Relaxed structures from a DFT study of the gas-phase oxidative addition MoCp2 + HI → MoHCp2I

They can include metastable forms and fragments. Learned potentials proposed many of the starting structures.

A free molecule (10 C, 11 H, 1 I and 1 Mo atoms, singlet), relaxed in ωB97X-D3(BJ):
23
pbc="F F F"
Mo 0.017 0.021 0.362
C -1.753 -1.347 -0.134
H -1.705 -2.433 -0.135
C -2.196 -0.531 0.939
H -2.478 -0.888 1.925
C -2.146 0.83 0.549
H -2.418 1.678 1.173
C -1.687 0.888 -0.802
H -1.594 1.787 -1.407
C -1.461 -0.463 -1.226
H -1.178 -0.772 -2.228
C 1.499 1.053 -0.96
H 1.256 1.936 -1.546
C 1.369 -0.314 -1.37
H 1.018 -0.653 -2.341
C 1.858 -1.162 -0.321
H 1.921 -2.248 -0.326
C 2.322 -0.303 0.709
H 2.736 -0.628 1.66
C 2.096 1.044 0.338
H 2.342 1.917 0.937
H -0.013 1.441 1.213
I 0.195 -0.854 2.991
